Relaxed point defects in YBi3S6 (P21/m)

Each is one defect in a periodic cell, named by the atoms that it adds and removes. Nearby atoms may have rearranged, and its site needn't be the most stable one. Unless it was free, the lattice is the bulk crystal's, which may come from another functional.

One S vacancy (Bi18S35Y6, charge +2), loosely relaxed in r2SCAN+rVV10:
59
Lattice="-3.0404 0 10.9993 11.539 0 0.1132 0 11.8101 0" pbc="T T T"
Y 2.02 0.992 0.462
Y 2.048 4.945 0.452
Y 2.047 8.85 0.453
S 4.163 2.944 0.795
S 4.236 6.888 0.768
S 4.164 10.832 0.794
S 10.781 0.979 1.253
S 10.788 4.958 1.279
S 10.788 8.811 1.281
Bi 6.345 4.922 1.704
Bi 6.345 8.86 1.708
S 7.986 2.835 1.985
S 7.988 10.951 1.987
Bi 6.143 0.986 2.055
S 8.05 6.893 2.161
S 1.705 2.953 2.586
S 1.772 6.89 2.581
S 1.707 10.827 2.586
Bi -0.807 2.938 3.395
Bi -0.765 6.887 3.407
Bi -0.804 10.834 3.396
S 5.56 0.985 4.64
S 5.596 4.904 4.614
S 5.599 8.873 4.615
Bi 2.477 0.983 4.73
Bi 2.569 4.912 4.716
Bi 2.57 8.861 4.716
S -0.131 0.987 5.188
S -0.072 4.903 5.167
S -0.072 8.875 5.166
S 8.587 6.888 5.91
S 8.542 2.912 5.982
S 8.541 10.86 5.983
Bi 5.914 3.03 6.438
Bi 5.93 6.89 6.36
Bi 5.914 10.751 6.438
S 2.914 2.952 6.502
S 2.941 6.888 6.483
S 2.91 10.824 6.499
Bi 9.338 4.931 7.651
Bi 9.336 8.847 7.657
Bi 9.082 0.984 7.88
S 6.821 4.923 8.508
S 6.819 8.852 8.509
S 6.41 0.984 8.774
S 0.339 0.976 8.854
S 0.555 4.872 8.914
S 0.551 8.891 8.916
Bi 2.112 2.896 9.31
Bi 2.107 10.872 9.307
Bi 2.309 6.885 9.35
S -2.203 2.979 9.839
S -2.18 6.891 9.814
S -2.205 10.805 9.846
S 4.347 4.911 10.268
S 4.351 8.868 10.273
Y 6.68 3.052 10.688
Y 6.508 6.885 10.66
Y 6.677 10.715 10.687

One S vacancy (Bi18S35Y6, charge -2), relaxed in r2SCAN+rVV10:
59
Lattice="-3.0404 0 10.9993 11.539 0 0.1132 0 11.8101 0" pbc="T T T"
Y 2.024 0.975 0.42
Y 2.027 4.921 0.415
Y 2.041 8.845 0.436
S 4.233 2.931 0.754
S 4.191 6.876 0.788
S 4.192 10.829 0.815
S 10.76 0.969 1.295
S 10.764 4.897 1.285
S 10.759 8.834 1.297
Bi 6.312 4.983 1.805
Bi 6.325 8.888 1.863
Bi 6.19 1.09 2.037
S 8.021 2.98 2.207
S 8.053 6.909 2.2
S 7.979 10.883 2.271
S 1.716 10.784 2.532
S 1.761 2.932 2.558
S 1.76 6.863 2.569
Bi -0.811 10.797 3.349
Bi -0.799 2.953 3.445
Bi -0.751 6.846 3.418
S 5.456 5.284 4.468
Bi 2.593 0.932 4.568
Bi 2.688 4.899 4.654
Bi 2.599 8.853 4.731
S 5.561 9.052 4.707
S -0.008 0.965 5.106
S -0.031 4.888 5.185
S -0.069 8.855 5.161
Bi 5.896 2.273 5.328
S 8.62 2.855 5.904
S 8.549 6.894 5.968
S 8.485 10.856 6.028
S 3.273 2.814 6.305
Bi 5.891 6.991 6.385
S 2.89 6.868 6.475
S 2.85 10.858 6.453
Bi 5.806 11.159 6.489
Bi 9.163 4.87 7.691
Bi 9.228 0.986 7.772
Bi 9.224 8.874 7.773
S 6.718 4.905 8.557
S 6.783 0.97 8.7
S 6.783 8.823 8.672
S 0.513 0.975 8.919
S 0.501 4.887 8.91
S 0.502 8.868 8.934
Bi 2.273 2.909 9.346
Bi 2.176 6.87 9.343
Bi 2.24 10.838 9.399
S -2.252 2.953 9.882
S -2.205 6.866 9.874
S -2.226 10.8 9.905
S 4.32 4.936 10.318
S 4.26 1.012 10.417
S 4.315 8.875 10.394
Y 6.449 2.945 10.65
Y 6.51 6.845 10.654
Y 6.468 10.825 10.713

One S vacancy (Bi18S35Y6, charge +1, atomic moments summing to 0.6 μB), relaxed in r2SCAN+rVV10:
59
Lattice="-3.0404 0 10.9993 11.539 0 0.1132 0 11.8101 0" pbc="T T T"
Y 1.994 0.993 0.477
Y 2.042 4.954 0.452
Y 2.041 8.843 0.452
S 4.129 2.971 0.802
S 4.223 6.888 0.783
S 4.131 10.803 0.801
S 10.766 0.979 1.27
S 10.793 4.964 1.288
S 10.794 8.803 1.288
Bi 6.214 0.988 1.591
Bi 6.361 4.917 1.727
Bi 6.363 8.871 1.728
S 8.017 2.868 2.014
S 8.021 10.92 2.011
S 8.055 6.895 2.166
S 1.702 2.959 2.588
S 1.772 6.891 2.591
S 1.703 10.822 2.588
Bi -0.806 2.93 3.417
Bi -0.762 6.888 3.402
Bi -0.804 10.845 3.417
S 5.615 0.983 4.547
S 5.597 4.908 4.62
S 5.599 8.868 4.62
Bi 2.553 0.984 4.701
Bi 2.569 4.909 4.726
Bi 2.569 8.866 4.725
S -0.083 0.987 5.182
S -0.069 4.909 5.175
S -0.07 8.87 5.175
S 8.584 6.886 5.926
S 8.551 2.906 5.996
S 8.552 10.864 5.998
Bi 5.888 2.948 6.366
Bi 5.938 6.89 6.395
Bi 5.888 10.831 6.364
S 2.914 2.938 6.502
S 2.937 6.889 6.485
S 2.913 10.841 6.5
Bi 9.318 4.924 7.679
Bi 9.316 8.85 7.682
Bi 9.069 0.983 7.893
S 6.811 4.929 8.533
S 6.81 8.844 8.533
S 6.427 0.982 8.778
S 0.356 0.977 8.896
S 0.542 4.876 8.918
S 0.538 8.887 8.918
Bi 2.25 6.884 9.347
Bi 2.135 2.874 9.369
Bi 2.13 10.893 9.364
S -2.189 6.89 9.827
S -2.222 2.977 9.861
S -2.224 10.807 9.866
S 4.345 4.907 10.278
S 4.35 8.87 10.281
Y 6.638 3.065 10.705
Y 6.509 6.885 10.652
Y 6.637 10.701 10.703

One S vacancy (Bi18S35Y6, charge -1, atomic moments summing to 0.6 μB), relaxed in r2SCAN+rVV10:
59
Lattice="-3.0404 0 10.9993 11.539 0 0.1132 0 11.8101 0" pbc="T T T"
Y 2.016 0.981 0.424
Y 2.027 4.92 0.423
Y 2.033 8.842 0.44
S 4.228 2.927 0.738
S 4.189 6.877 0.788
S 4.195 10.831 0.803
S 10.755 0.975 1.294
S 10.768 4.9 1.298
S 10.769 8.84 1.311
Bi 6.305 4.976 1.791
Bi 6.323 8.859 1.849
Bi 6.27 1.019 1.862
S 8.051 6.896 2.198
S 8.006 2.971 2.25
S 8.002 10.846 2.258
S 1.724 10.793 2.541
S 1.767 2.937 2.556
S 1.763 6.857 2.589
Bi -0.769 2.971 3.417
Bi -0.752 6.849 3.443
Bi -0.794 10.79 3.354
S 5.454 5.285 4.463
Bi 2.557 0.922 4.616
Bi 2.69 4.907 4.685
Bi 2.605 8.844 4.722
S 5.568 9.05 4.693
S 0.017 0.989 5.15
S -0.047 4.887 5.193
S -0.061 8.859 5.168
Bi 5.944 2.338 5.302
S 8.572 2.858 5.939
S 8.543 6.893 5.969
S 8.503 10.861 6.022
S 3.343 2.813 6.342
Bi 5.889 6.999 6.39
S 2.89 6.878 6.485
S 2.87 10.849 6.462
Bi 5.827 11.145 6.46
Bi 9.151 4.889 7.722
Bi 9.207 0.982 7.801
Bi 9.224 8.872 7.756
S 6.705 4.923 8.566
S 6.736 0.977 8.693
S 6.78 8.823 8.66
S 0.488 0.976 8.906
S 0.49 4.906 8.896
S 0.486 8.851 8.929
Bi 2.216 2.949 9.314
Bi 2.191 6.873 9.351
Bi 2.188 10.809 9.362
S -2.26 2.957 9.884
S -2.214 6.862 9.879
S -2.23 10.805 9.902
S 4.312 4.921 10.318
S 4.266 1.008 10.447
S 4.309 8.871 10.381
Y 6.47 2.969 10.667
Y 6.498 6.85 10.66
Y 6.488 10.806 10.713

One S vacancy (Bi18S35Y6, charge -3, atomic moments summing to 0.7 μB), loosely relaxed in r2SCAN+rVV10:
59
Lattice="-3.0404 0 10.9993 11.539 0 0.1132 0 11.8101 0" pbc="T T T"
Y 2.025 0.99 0.438
Y 2.026 4.924 0.442
Y 2.034 8.863 0.454
S 4.201 2.945 0.791
S 4.203 6.884 0.805
S 4.193 10.819 0.82
S 10.761 0.98 1.289
S 10.764 4.903 1.285
S 10.763 8.85 1.293
Bi 6.307 4.961 1.795
Bi 6.339 8.881 1.847
Bi 6.209 1.047 1.987
S 8.028 2.965 2.15
S 8.05 6.897 2.203
S 8.006 10.871 2.233
S 1.733 2.93 2.606
S 1.765 6.88 2.574
S 1.748 10.832 2.572
Bi -0.746 6.861 3.396
Bi -0.791 10.837 3.378
Bi -0.833 2.945 3.511
S 5.466 5.196 4.481
Bi 2.669 1.011 4.644
Bi 2.671 4.884 4.72
Bi 2.596 8.873 4.732
S 5.565 8.995 4.695
Bi 5.792 1.978 5.04
S -0.116 0.963 5.139
S -0.055 4.924 5.192
S -0.067 8.859 5.162
S 8.567 2.945 5.955
S 8.552 6.904 5.966
S 8.488 10.835 6.018
Bi 5.9 6.918 6.369
S 3.069 2.917 6.467
S 2.891 6.894 6.492
S 2.843 10.849 6.479
Bi 5.81 11.097 6.459
Bi 9.253 1.037 7.678
Bi 9.196 4.879 7.694
Bi 9.239 8.88 7.788
S 6.816 0.973 8.637
S 6.747 4.93 8.578
S 6.789 8.822 8.66
S 0.519 0.977 8.942
S 0.502 4.9 8.934
S 0.51 8.868 8.947
Bi 2.261 2.923 9.343
Bi 2.185 6.875 9.355
Bi 2.254 10.843 9.401
S -2.235 2.962 9.884
S -2.185 6.891 9.905
S -2.206 10.807 9.905
S 4.313 0.993 10.309
S 4.331 4.948 10.314
S 4.327 8.868 10.381
Y 6.468 2.939 10.618
Y 6.533 6.851 10.665
Y 6.494 10.839 10.682

One Y vacancy (Bi18S36Y5, charge -3), relaxed in r2SCAN+rVV10:
59
Lattice="-3.0404 0 10.9993 11.539 0 0.1132 0 11.8101 0" pbc="T T T"
Y 2.045 4.884 0.426
Y 2.049 8.925 0.423
S 4.347 3.096 0.808
S 4.134 6.891 0.786
S 4.349 10.688 0.806
S 10.788 4.895 1.242
S 10.789 8.886 1.245
S 10.656 0.987 1.282
Bi 6.243 0.988 1.751
Bi 6.301 4.929 1.755
Bi 6.304 8.865 1.756
S 7.988 2.962 2.189
S 8.126 6.901 2.168
S 7.991 10.832 2.193
S 1.711 6.899 2.55
S 1.789 3.076 2.641
S 1.792 10.713 2.638
Bi -0.747 2.957 3.321
Bi -0.742 10.833 3.321
Bi -0.83 6.895 3.405
Bi 2.574 0.981 4.585
S 5.624 0.988 4.617
S 5.539 4.874 4.602
S 5.537 8.911 4.598
Bi 2.504 4.918 4.706
Bi 2.501 8.875 4.704
S -0.032 0.995 5.104
S -0.126 4.937 5.187
S -0.129 8.861 5.188
S 8.525 6.893 5.888
S 8.59 2.915 6.01
S 8.589 10.865 6.003
S 2.915 2.921 6.423
Bi 5.97 2.955 6.385
Bi 5.943 6.894 6.367
Bi 5.97 10.831 6.384
S 2.918 10.864 6.428
S 2.941 6.898 6.575
Bi 9.247 4.899 7.777
Bi 9.247 8.893 7.774
Bi 9.329 0.989 8.003
S 6.701 4.972 8.505
S 6.703 8.815 8.506
S 6.745 0.985 8.598
S 0.579 0.98 8.835
S 0.466 4.91 8.895
S 0.468 8.863 8.898
Bi 2.19 2.944 9.327
Bi 2.175 6.888 9.324
Bi 2.193 10.832 9.33
S -2.334 3.062 9.757
S -2.331 10.733 9.76
S -2.265 6.899 9.873
S 4.271 0.987 10.32
S 4.35 4.955 10.334
S 4.349 8.831 10.333
Y 6.464 2.935 10.698
Y 6.471 6.887 10.698
Y 6.464 10.837 10.698

One Y vacancy (Bi18S36Y5, charge -2, atomic moments summing to 0.7 μB), relaxed in r2SCAN+rVV10:
59
Lattice="-3.0404 0 10.9993 11.539 0 0.1132 0 11.8101 0" pbc="T T T"
Y 2.053 4.881 0.431
Y 2.057 8.92 0.428
S 4.356 3.12 0.809
S 4.169 6.898 0.792
S 4.354 10.679 0.808
S 10.77 4.892 1.241
S 10.769 8.885 1.235
S 10.626 0.985 1.267
Bi 6.226 1.001 1.744
Bi 6.313 4.931 1.75
Bi 6.319 8.883 1.751
S 7.998 2.955 2.182
S 8.122 6.913 2.171
S 8.006 10.866 2.174
S 1.72 6.89 2.54
S 1.783 3.067 2.626
S 1.788 10.715 2.629
Bi -0.73 2.967 3.356
Bi -0.808 6.881 3.411
Bi -0.726 10.803 3.355
Bi 2.585 0.986 4.576
S 5.636 0.987 4.615
S 5.555 4.88 4.593
S 5.554 8.902 4.589
Bi 2.526 4.904 4.699
Bi 2.523 8.871 4.698
S -0.022 0.982 5.107
S -0.109 4.927 5.195
S -0.115 8.845 5.191
S 8.538 6.885 5.915
S 8.596 2.917 6.017
S 8.595 10.86 6.013
S 2.92 2.917 6.423
Bi 5.965 2.955 6.377
Bi 5.931 6.892 6.362
Bi 5.967 10.83 6.377
S 2.919 10.865 6.417
S 2.941 6.888 6.562
Bi 9.23 4.894 7.79
Bi 9.234 8.895 7.786
Bi 9.319 0.99 8.014
S 6.689 4.972 8.512
S 6.693 8.811 8.513
S 6.731 0.984 8.591
S 0.559 0.993 8.863
S 0.452 4.92 8.896
S 0.456 8.865 8.897
Bi 2.184 2.956 9.316
Bi 2.17 6.892 9.314
Bi 2.182 10.839 9.319
S -2.342 3.045 9.785
S -2.334 10.743 9.781
S -2.26 6.896 9.882
S 4.264 0.996 10.317
S 4.343 4.967 10.331
S 4.342 8.83 10.329
Y 6.433 2.954 10.677
Y 6.469 6.887 10.694
Y 6.438 10.821 10.671

One Bi vacancy (Bi17S36Y6, charge -3), relaxed in r2SCAN+rVV10:
59
Lattice="-3.0404 0 10.9993 11.539 0 0.1132 0 11.8101 0" pbc="T T T"
Y 2.024 0.994 0.493
Y 1.986 4.904 0.462
Y 1.985 8.894 0.466
S 4.182 2.964 0.793
S 4.191 6.888 0.753
S 4.181 10.814 0.794
S 10.743 0.978 1.242
S 10.708 4.944 1.225
S 10.71 8.824 1.227
Bi 6.298 4.914 1.748
Bi 6.296 8.877 1.749
Bi 6.289 0.991 1.784
S 8.016 2.957 2.179
S 8 6.897 2.181
S 8.015 10.837 2.178
S 1.731 2.966 2.529
S 1.762 6.892 2.528
S 1.733 10.822 2.532
Bi -0.726 6.89 3.327
Bi -0.712 2.872 3.479
Bi -0.711 10.906 3.48
S 5.523 0.983 4.607
S 5.608 4.914 4.628
S 5.609 8.857 4.628
Bi 2.6 4.77 4.774
Bi 2.605 8.999 4.772
S -0.016 0.985 5.171
S -0.051 4.925 5.167
S -0.047 8.856 5.166
S 8.557 2.99 5.933
S 8.56 10.783 5.933
S 8.562 6.887 5.959
Bi 5.806 2.888 6.386
S 2.929 6.886 6.431
Bi 5.915 6.889 6.399
Bi 5.811 10.889 6.386
S 3 2.962 6.563
S 3.01 10.792 6.578
Bi 9.351 0.986 7.532
Bi 9.259 4.9 7.74
Bi 9.26 8.879 7.744
S 6.793 0.98 8.513
S 6.745 4.921 8.552
S 6.744 8.852 8.551
S 0.461 0.979 8.934
S 0.472 4.909 8.915
S 0.471 8.861 8.917
Bi 2.203 2.949 9.276
Bi 2.175 6.887 9.292
Bi 2.202 10.824 9.278
S -2.252 2.956 9.833
S -2.242 6.893 9.84
S -2.254 10.827 9.835
S 4.329 0.987 10.319
S 4.3 4.919 10.308
S 4.3 8.863 10.31
Y 6.495 2.937 10.673
Y 6.487 6.879 10.666
Y 6.493 10.819 10.674

One interstitial S atom (Bi18S37Y6, charge -2), relaxed in r2SCAN+rVV10:
61
Lattice="-3.0404 0 10.9993 11.539 0 0.1132 0 11.8101 0" pbc="T T T"
Y 2.003 0.98 0.386
Y 2.029 4.93 0.438
Y 2.002 8.88 0.387
S 4.137 10.827 0.568
S 4.176 2.938 0.785
S 4.177 6.908 0.782
S 10.728 0.984 1.256
S 10.769 4.915 1.293
S 10.729 8.847 1.26
Bi 6.252 0.955 1.811
Bi 6.343 4.927 1.826
Bi 6.25 8.897 1.812
S 8.015 2.943 2.202
S 8.017 6.912 2.2
S 8.014 10.831 2.163
S 1.739 2.955 2.528
S 1.745 6.884 2.529
S 1.622 10.827 2.475
Bi -0.755 2.923 3.386
Bi -0.752 6.91 3.383
Bi -0.82 10.823 3.458
S 4.656 10.823 3.493
Bi 2.74 0.943 4.527
Bi 2.744 8.898 4.534
S 5.648 1.498 4.705
S 5.654 8.35 4.721
Bi 2.591 4.915 4.779
S 5.577 4.92 4.764
S 0.007 0.973 5.117
S 0.005 8.866 5.115
S -0.072 4.919 5.164
Bi 5.783 10.83 5.852
S 8.563 10.819 5.881
S 8.509 3.005 6.05
S 8.508 6.826 6.05
S 2.898 10.828 6.39
S 2.874 2.927 6.487
S 2.87 6.91 6.481
Bi 5.842 3.073 6.643
Bi 5.839 6.762 6.649
Bi 9.186 0.967 7.708
Bi 9.184 8.866 7.706
Bi 9.346 4.918 7.774
S 6.709 0.956 8.57
S 6.71 8.874 8.574
S 0.461 1.01 8.831
S 6.902 4.914 8.772
S 0.461 8.824 8.83
S 0.502 4.916 8.942
Bi 2.167 10.822 9.212
Bi 2.188 2.928 9.338
Bi 2.189 6.907 9.337
S -2.291 10.83 9.83
S -2.224 2.932 9.873
S -2.222 6.916 9.875
S 4.267 0.98 10.341
S 4.265 8.872 10.341
S 4.311 4.924 10.362
Y 6.493 2.922 10.715
Y 6.49 6.9 10.715
Y 6.438 10.817 10.655

One interstitial Y atom (Bi18S36Y7, charge +3), loosely relaxed in r2SCAN+rVV10:
61
Lattice="-3.0404 0 10.9993 11.539 0 0.1132 0 11.8101 0" pbc="T T T"
Y 2.026 0.977 0.405
Y 2.102 4.931 0.393
Y 2.029 8.889 0.403
S 4.176 2.924 0.695
S 4.178 6.927 0.695
S 4.227 10.829 0.823
S 10.756 0.971 1.216
S 10.756 8.87 1.216
S 10.793 4.917 1.263
Bi 6.282 4.929 1.739
Bi 6.303 1.022 1.831
Bi 6.307 8.837 1.828
S 8.017 3.004 2.176
S 8.019 6.856 2.174
S 7.991 10.837 2.194
S 1.735 2.944 2.524
S 1.737 6.903 2.525
S 1.744 10.829 2.49
Bi -0.818 10.826 3.143
Bi -0.813 3.018 3.274
Bi -0.813 6.815 3.272
Bi 2.599 1.008 4.604
S 5.572 0.969 4.647
S 5.525 4.921 4.579
Bi 2.595 8.831 4.602
S 5.571 8.868 4.643
Bi 2.528 4.92 4.655
S -0.047 0.991 5.075
S -0.127 4.922 5.095
S -0.055 8.856 5.071
S 8.499 2.972 5.904
S 8.499 6.863 5.904
S 8.709 10.82 6.005
S 2.876 2.944 6.409
Bi 5.84 2.996 6.376
Bi 5.838 6.845 6.375
S 2.874 6.9 6.408
Bi 6.09 10.823 6.357
S 2.761 10.826 6.453
Y 0.032 10.821 6.914
Bi 9.234 4.919 7.646
Bi 9.102 1.2 7.839
Bi 9.104 8.638 7.831
S 6.736 4.919 8.54
S 6.639 1.005 8.56
S 6.646 8.831 8.561
S 0.465 4.921 8.848
S 0.521 0.902 8.882
S 0.534 8.937 8.884
Bi 2.196 2.988 9.264
Bi 2.203 6.852 9.267
Bi 2.426 10.829 9.538
S -2.236 10.833 9.775
S -2.303 2.971 9.86
S -2.304 6.879 9.862
S 4.253 4.925 10.276
S 4.293 1.011 10.369
S 4.295 8.842 10.364
Y 6.416 2.963 10.666
Y 6.418 6.865 10.666
Y 6.457 10.819 10.666

One interstitial Bi atom (Bi19S36Y6, charge +5), loosely relaxed in r2SCAN+rVV10:
61
Lattice="-3.0404 0 10.9993 11.539 0 0.1132 0 11.8101 0" pbc="T T T"
Y 2.077 0.971 0.524
Y 2.347 4.865 0.505
Y 2.068 8.943 0.644
S 4.323 2.83 0.828
S 4.383 6.76 0.908
S 4.234 10.724 0.977
S 10.833 0.997 1.316
S 10.964 5.037 1.275
S 10.827 8.794 1.264
Bi 6.366 4.805 1.872
Bi 6.403 0.895 1.966
Bi 6.387 8.733 2.005
S 8.149 2.836 2.123
S 8.092 6.764 2.321
S 8.1 10.741 2.313
S 1.833 2.97 2.635
S 1.85 6.925 2.653
S 1.796 10.876 2.651
Bi -0.744 3.118 3.243
Bi -0.733 6.89 3.346
Bi -0.765 10.865 3.255
Bi 2.719 1.114 4.649
S 5.551 4.972 4.686
Bi 2.636 8.818 4.683
S 5.609 1.091 4.764
Bi 2.594 4.973 4.828
S 5.542 8.954 4.785
S -0.01 1.042 5.155
S -0.093 4.957 5.157
S -0.047 8.895 5.165
S 8.509 6.965 5.903
S 8.546 3.001 5.996
S 8.52 10.971 6.027
S 2.924 2.961 6.527
Bi 5.908 3.103 6.523
Bi 5.873 6.905 6.508
Bi 5.965 10.922 6.506
S 2.9 6.952 6.559
S 2.829 10.889 6.576
Bi 0.247 10.996 6.933
Bi 9.403 5.004 7.496
Bi 9.043 8.941 7.673
Bi 9.156 1.204 7.997
S 6.686 1.088 8.722
S 6.983 5.091 8.681
S 6.661 8.865 8.659
S 0.626 4.751 8.957
S 0.638 0.897 9.061
S 0.103 8.223 9.085
Bi 2.37 2.875 9.381
Bi 2.314 6.665 9.442
S -1.547 7.084 9.73
Bi 2.411 10.692 9.737
S -2.194 10.847 9.91
S -2.138 3.007 9.954
S 4.181 0.645 10.374
S 4.396 4.84 10.388
S 4.32 8.788 10.523
Y 6.671 3.063 10.711
Y 6.304 6.898 10.8
Y 6.536 10.79 10.771

One interstitial Bi atom (Bi19S36Y6, charge +3), relaxed in r2SCAN+rVV10:
61
Lattice="-3.0404 0 10.9993 11.539 0 0.1132 0 11.8101 0" pbc="T T T"
Y 2.072 0.986 0.507
Y 2.186 4.937 0.458
Y 2.077 8.884 0.497
S 4.259 2.928 0.799
S 4.256 6.919 0.785
S 4.29 10.814 0.966
S 10.81 0.983 1.331
S 10.82 8.855 1.331
S 10.884 4.917 1.352
Bi 6.375 1.018 1.945
Bi 6.357 4.928 1.851
Bi 6.381 8.823 1.95
S 8.092 2.998 2.27
S 8.102 6.85 2.281
S 8.057 10.83 2.306
S 1.8 2.948 2.615
S 1.817 6.894 2.619
S 1.791 10.831 2.586
Bi -0.746 6.802 3.35
Bi -0.766 10.824 3.261
Bi -0.76 3.036 3.36
Bi 2.673 1.065 4.626
Bi 2.669 8.788 4.63
S 5.607 0.97 4.74
S 5.596 4.915 4.688
S 5.601 8.864 4.746
Bi 2.591 4.916 4.775
S 0.018 1.018 5.14
S 0.012 8.837 5.143
S -0.065 4.923 5.196
S 8.575 2.945 6.013
S 8.566 6.879 6.01
S 8.634 10.817 6.087
S 2.934 2.932 6.502
Bi 5.929 2.988 6.48
Bi 5.923 6.843 6.485
S 2.927 6.91 6.491
S 2.855 10.836 6.545
Bi 6.087 10.824 6.483
Bi 0.283 10.838 6.998
Bi 9.317 4.918 7.735
Bi 9.191 1.113 7.919
Bi 9.184 8.719 7.906
S 6.819 4.915 8.633
S 6.726 0.997 8.667
S 6.721 8.833 8.665
S 0.56 4.911 8.936
S 0.635 0.932 9.031
S 0.616 8.9 9.006
Bi 2.306 2.995 9.379
Bi 2.298 6.842 9.366
Bi 2.508 10.816 9.711
S -2.228 2.963 9.947
S -2.218 6.885 9.947
S -2.202 10.83 9.922
S 4.36 4.927 10.397
S 4.365 0.99 10.476
S 4.368 8.841 10.484
Y 6.505 2.956 10.754
Y 6.51 6.866 10.756
Y 6.525 10.817 10.776

One interstitial Bi atom (Bi19S36Y6, charge +2, atomic moments summing to 0.7 μB), relaxed in r2SCAN+rVV10:
61
Lattice="-3.0404 0 10.9993 11.539 0 0.1132 0 11.8101 0" pbc="T T T"
Y 2.06 0.996 0.504
Y 2.147 4.934 0.469
Y 2.067 8.873 0.494
S 4.252 2.928 0.803
S 4.25 6.915 0.788
S 4.286 10.817 0.927
S 10.797 0.983 1.332
S 10.807 8.852 1.336
S 10.854 4.919 1.356
Bi 6.355 4.928 1.849
Bi 6.357 1.018 1.948
Bi 6.363 8.83 1.946
S 8.081 2.992 2.267
S 8.09 6.859 2.274
S 8.049 10.831 2.305
S 1.789 2.956 2.607
S 1.807 6.883 2.611
S 1.791 10.831 2.578
Bi -0.76 10.824 3.292
Bi -0.757 3.025 3.375
Bi -0.743 6.814 3.366
Bi 2.724 1.021 4.642
Bi 2.718 8.827 4.646
S 5.666 0.993 4.747
S 5.614 4.916 4.688
S 5.659 8.841 4.748
Bi 2.604 4.916 4.768
S 0.049 1.007 5.129
S 0.041 8.848 5.133
S -0.045 4.922 5.202
S 8.6 2.95 6.028
S 8.595 6.877 6.023
S 8.58 10.82 6.076
S 2.956 2.924 6.501
Bi 5.951 2.984 6.483
Bi 5.952 6.849 6.483
S 2.949 6.915 6.491
S 2.999 10.833 6.476
Bi 5.987 10.823 6.52
Bi 0.184 10.841 7.018
Bi 9.331 4.917 7.765
Bi 9.179 1.037 7.887
Bi 9.187 8.795 7.878
S 6.828 4.916 8.647
S 6.693 0.98 8.658
S 6.701 8.851 8.657
S 0.56 4.91 8.944
S 0.623 0.939 9.035
S 0.607 8.89 9.005
Bi 2.3 2.989 9.38
Bi 2.293 6.847 9.366
Bi 2.495 10.819 9.654
S -2.224 2.963 9.95
S -2.233 10.829 9.943
S -2.218 6.885 9.955
S 4.36 4.925 10.394
S 4.346 0.993 10.488
S 4.351 8.841 10.488
Y 6.511 2.953 10.753
Y 6.515 6.87 10.752
Y 6.502 10.816 10.783

S in place of one Y atom (Bi18S37Y5, charge +1), loosely relaxed in r2SCAN+rVV10:
60
Lattice="-3.0404 0 10.9993 11.539 0 0.1132 0 11.8101 0" pbc="T T T"
S 1.095 0.986 0.038
Y 2.141 4.941 0.527
Y 2.138 8.865 0.526
S 4.361 3.114 0.887
S 4.271 6.894 0.861
S 4.361 10.667 0.893
S 10.733 0.982 1.201
S 10.851 4.891 1.233
S 10.853 8.892 1.237
Bi 6.394 4.907 1.746
Bi 6.397 8.88 1.748
Bi 6.283 0.989 1.76
S 8.182 6.897 2.142
S 8.101 2.899 2.162
S 8.098 10.896 2.169
S 1.815 6.897 2.572
S 1.803 3.054 2.683
S 1.798 10.736 2.688
Bi -0.761 6.893 3.229
Bi -0.699 3.064 3.487
Bi -0.706 10.72 3.491
Bi 2.613 0.987 4.626
S 5.586 0.987 4.64
Bi 2.584 4.9 4.737
S 5.565 4.959 4.661
S 5.568 8.821 4.661
Bi 2.583 8.887 4.737
S -0.043 0.992 5.175
S -0.084 4.99 5.211
S -0.085 8.799 5.213
S 8.537 2.982 5.869
S 8.51 6.887 5.893
S 8.541 10.797 5.875
Bi 5.85 2.959 6.429
Bi 5.854 10.827 6.429
S 2.928 2.928 6.49
Bi 5.761 6.891 6.472
S 2.93 10.862 6.491
S 2.923 6.892 6.586
Bi 9.283 0.99 7.466
Bi 9.317 5.005 7.562
Bi 9.323 8.768 7.565
S 6.767 0.984 8.495
S 6.86 4.876 8.577
S 6.864 8.903 8.576
S 0.376 0.979 9.016
S 0.4 4.889 8.972
S 0.401 8.883 8.972
Bi 2.095 2.92 9.384
Bi 2.138 6.886 9.37
Bi 2.098 10.852 9.39
S -2.186 6.898 9.846
S -2.345 2.743 9.95
S -2.347 11.049 9.945
S 4.297 0.986 10.301
S 4.337 4.972 10.277
S 4.337 8.817 10.279
Y 6.33 2.983 10.636
Y 6.331 10.784 10.637
Y 6.551 6.886 10.667

S in place of one Y atom (Bi18S37Y5, charge +3), loosely relaxed in r2SCAN+rVV10:
60
Lattice="-3.0404 0 10.9993 11.539 0 0.1132 0 11.8101 0" pbc="T T T"
S 1.092 0.987 0.029
Y 2.09 4.86 0.413
Y 2.095 8.944 0.423
S 4.423 3.157 0.916
S 4.428 10.617 0.928
S 3.947 6.886 1.105
S 10.743 0.982 1.191
S 10.889 4.888 1.191
S 10.889 8.901 1.203
Bi 6.249 0.989 1.768
Bi 6.434 4.849 1.793
Bi 6.447 8.941 1.81
S 8.095 2.898 2.178
S 8.1 10.901 2.186
S 8.316 6.892 2.271
S 2.244 6.899 2.368
S 1.832 3.135 2.754
S 1.836 10.651 2.762
Bi -0.801 6.894 3.012
Bi -0.711 3.046 3.52
Bi -0.708 10.733 3.522
Bi 2.625 0.987 4.583
S 5.554 0.988 4.626
S 5.484 4.967 4.679
S 5.481 8.816 4.685
Bi 2.534 4.862 4.838
Bi 2.536 8.933 4.851
S -0.039 0.995 5.182
S -0.178 5.046 5.152
S -0.177 8.745 5.159
S 8.511 2.974 5.842
S 8.512 10.807 5.846
S 8.462 6.887 5.873
Bi 5.845 2.962 6.416
Bi 5.85 10.827 6.423
S 2.884 2.894 6.492
Bi 5.809 6.891 6.517
S 2.882 10.904 6.506
S 2.893 6.889 6.805
Bi 9.272 0.989 7.438
Bi 9.322 5 7.512
Bi 9.325 8.773 7.516
S 6.767 0.983 8.489
S 6.861 4.868 8.553
S 6.863 8.915 8.554
S 0.424 4.874 8.942
S 0.427 8.892 8.95
S 0.415 0.975 9.082
Bi 2.124 6.881 9.274
Bi 2.14 2.91 9.386
Bi 2.144 10.854 9.397
S -2.177 6.906 9.809
S -2.347 2.727 9.915
S -2.347 11.067 9.917
S 4.301 0.987 10.314
S 4.358 5.009 10.322
S 4.36 8.777 10.334
Y 6.326 2.982 10.609
Y 6.573 6.886 10.618
Y 6.327 10.787 10.61
